Crystal record: Be3La2As2P2 (Amm2)

Be3La2As2P2 was modelled from Be3La2P4 (P-6m2; itself a randomly generated crystal) by replacing 50% of the P by As in an ordered pattern.

We optimised the atoms and lattice with plane-wave PBE in VASP, keeping the symmetry. For comparison we relaxed it with the machine-learned potential PET-MAD-S 1.6.

Computing times, on virtual CPUs of a shared server
Method | k-points | One run
PBE (VASP) | 5×5×7 | not given
SCAN (GPAW) | 5×5×7 | 13 min on 6 CPUs
HSE06 (VASP) | 3×3×4 | not given
PET-MAD-S 1.6 | n/a | under 1 s on 1 CPU
One run is the wall time to compute the 9-atom cell from scratch, at fixed geometry with those k-points, plus any analysis of its bands, orbitals and charges, which differs between methods.

A machine-learned potential finds that this structure, once disturbed, distorts and gains at least 22 meV per atom. The density of states is a broadened average over interpolated bands, and can be 20% or more from the value at the Fermi level itself. The formation energy's elemental references include orthorhombic P.

data_Be3La2As2P2
_symmetry_space_group_name_H-M 'Amm2'
_symmetry_Int_Tables_number 38
_cell_length_a 4.226
_cell_length_b 7.618
_cell_length_c 13.006
_cell_angle_alpha 90
_cell_angle_beta 90
_cell_angle_gamma 90
loop_
_atom_site_label
_atom_site_fract_x
_atom_site_fract_y
_atom_site_fract_z
Be1 0 0.2586 0.4148
Be2 0 0 0.1616
As1 0 0 0.9971
P1 0 0.2428 0.2495
As2 0 0 0.503
La1 0.5 0 0.6764
La2 0.5 0 0.3331

At 0 K, PET-MAD-S 1.6 finds no imaginary vibration in a supercell of 18 atoms.

Property | Method and value
Formation energy (eV/atom) | PBE gives −0.635, PET-MAD-S 1.6 gives −0.780
Volume per atom (Å³) | PBE gives 23.26, PET-MAD-S 1.6 gives 23.13
Bulk modulus (GPa) | PET-MAD-S 1.6 gives 69
Density of states within 0.4 eV of E_F (states/eV per atom) | PBE gives 0.21

It has no band gap in PBE.